Relaxed surfaces of NaInCd2S4 (I-42m)

Miller indices refer to the conventional cell with roughly a = 6.0 Å, c = 11.8 Å. A slab's termination, or an adsorbate's site, needn't be the most stable one. Unless it was free, the lattice is the bulk crystal's, which may come from another functional.

A (102) slab (10 Cd, 5 In, 5 Na and 20 S atoms), relaxed in r2SCAN:
40
Lattice="6.069 0 0 0 16.5795 0 0 0 23.2632" pbc="T T F"
S 1.19 6.223 7.187
Na 0.129 0.025 7.284
S 1.76 2.15 7.28
S 1.58 14.283 7.372
S 1.452 10.171 7.628
Cd 0.342 3.985 7.933
In 0.23 8.145 8.147
Cd 0.276 12.352 8.059
Na 2.974 5.967 9.311
In 2.946 14.411 9.38
S 4.429 16.376 9.401
Cd 2.873 1.867 9.464
S 4.34 12.324 9.515
S 4.582 3.846 9.634
Cd 2.969 10.206 9.707
S 4.524 8.176 9.775
Cd 6.019 16.352 11.357
S 1.545 14.323 11.451
S 1.424 1.832 11.629
In 6.018 3.847 11.632
S 1.424 5.861 11.634
Na 5.998 12.136 11.632
S 1.545 9.95 11.812
Cd 6.019 7.921 11.907
S 4.524 16.097 13.488
S 4.582 3.847 13.629
Cd 2.969 14.067 13.556
S 4.34 11.948 13.749
Cd 2.873 5.826 13.799
S 4.429 7.896 13.862
In 2.946 9.862 13.883
Na 2.974 1.726 13.953
In 0.23 16.127 15.117
Cd 0.276 11.921 15.204
Cd 0.342 3.708 15.33
S 1.452 14.102 15.635
S 1.58 9.99 15.892
S 1.76 5.543 15.983
Na 0.129 7.668 15.98
S 1.19 1.47 16.077

A (001) slab (6 Cd, 3 In, 3 Na and 12 S atoms), relaxed in r2SCAN:
24
Lattice="6.069 0 0 0 6.069 0 0 0 31.7606" pbc="T T F"
Cd 0 3.035 8.574
S 1.768 1.52 8.736
S 4.301 4.549 8.736
Na 0 0 10.211
In 3.035 3.035 10.232
S 4.479 1.627 11.672
S 1.59 4.443 11.672
Cd 3.035 0 13.026
Cd 0 3.035 13.09
S 1.43 1.411 14.442
S 4.639 4.658 14.442
In 0 0 15.88
Na 3.035 3.035 15.88
S 4.639 1.411 17.318
S 1.43 4.658 17.318
Cd 3.035 0 18.735
Cd 0 3.035 18.671
S 1.59 1.627 20.089
S 4.479 4.443 20.089
Na 0 0 21.55
In 3.035 3.035 21.528
S 4.301 1.52 23.024
S 1.768 4.549 23.024
Cd 0 3.035 23.186
